Relaxed structures: Al0.0625Ga0.9375As0.5P0.5/GaAs0.125P0.875 on GaAs(001)

Each layer is strained to the substrate's lattice, and an alloy is one quasirandom cell.

A superlattice of the two layers (Al2As14Ga46P34), relaxed in r2SCAN:
96
Lattice="7.9917 0 0 0 7.9917 0 0 0 32.2124" pbc="T T T"
Ga 7.984 4.016 0.719
Ga 3.953 7.947 0.725
Al 0.04 7.978 0.669
Ga 4.003 4.038 0.766
P 1.983 4.011 2.049
P 1.979 7.975 2.047
P 6.008 4.013 2.068
As 6.01 7.975 2.064
Ga 1.956 2 3.346
Ga 6.037 2.049 3.4
Ga 6.003 5.944 3.449
Ga 1.986 5.99 3.393
P 0.017 2.012 4.729
As 3.98 2.011 4.742
P 0.015 5.98 4.745
P 3.979 5.979 4.729
Ga 0.005 0.001 6.033
Ga 0.05 3.996 6.076
Ga 3.942 4.049 6.116
Ga 3.992 7.936 6.076
P 1.984 4.012 7.459
As 6.005 4.011 7.461
As 1.984 7.979 7.466
As 6.008 7.977 7.465
Ga 1.996 2.055 8.801
Ga 1.947 5.941 8.848
Ga 5.997 2.002 8.853
Ga 6.048 5.99 8.899
As 0.02 2.011 10.241
As 3.978 2.013 10.236
P 0.021 5.98 10.238
As 3.979 5.979 10.236
Ga 0.008 4.048 11.622
Al 0.057 7.94 11.581
Ga 3.937 7.991 11.626
Ga 3.989 3.998 11.67
P 6.009 4.011 12.948
As 6.007 7.977 12.946
P 1.984 4.009 12.974
P 1.982 7.976 12.976
Ga 1.943 2.001 14.275
Ga 6.05 2.051 14.281
Ga 5.99 5.942 14.328
Ga 2.001 5.989 14.322
As 4.001 2.014 15.63
P 7.988 2.013 15.647
P 7.987 5.978 15.629
P 4 5.976 15.651
Ga 7.945 7.977 16.928
Ga 0.004 4.01 16.977
Ga 3.992 4.033 17.026
Ga 4.045 7.952 16.974
P 1.981 4.012 18.325
P 6.01 4.01 18.315
As 1.983 7.979 18.306
P 6.012 7.976 18.312
Ga 1.95 2.041 19.647
Ga 6.041 2 19.611
Ga 1.986 5.955 19.693
Ga 6.007 5.99 19.661
As 4.003 2.003 20.981
P 7.984 2.003 20.991
P 4.002 5.987 20.985
P 7.986 5.988 21.004
Ga 4.002 4.038 22.345
Ga 7.985 3.996 22.32
Ga 3.996 7.948 22.335
Ga 0 7.991 22.313
P 1.994 4.001 23.644
P 5.999 4.002 23.642
P 1.994 7.985 23.642
P 5.997 7.985 23.64
Ga 5.992 2.003 24.945
Ga 1.999 1.997 24.958
Ga 1.992 5.994 24.966
Ga 6 5.988 24.955
P 4.005 2.002 26.268
P 7.983 2.002 26.269
P 4.005 5.988 26.272
P 7.983 5.988 26.269
Ga 4.041 0.002 27.573
Ga 4.002 3.993 27.601
Ga 7.985 4.002 27.593
Ga 7.948 7.984 27.565
P 1.992 4 28.904
P 5.998 4 28.923
As 1.993 7.988 28.926
P 6 7.987 28.927
Ga 6.041 2.002 30.234
Ga 1.949 2.056 30.257
Ga 2.004 5.937 30.279
Ga 5.99 5.988 30.259
As 3.996 2.012 31.602
P 7.989 2.016 31.606
P 0.001 5.979 31.58
P 3.997 5.977 31.599
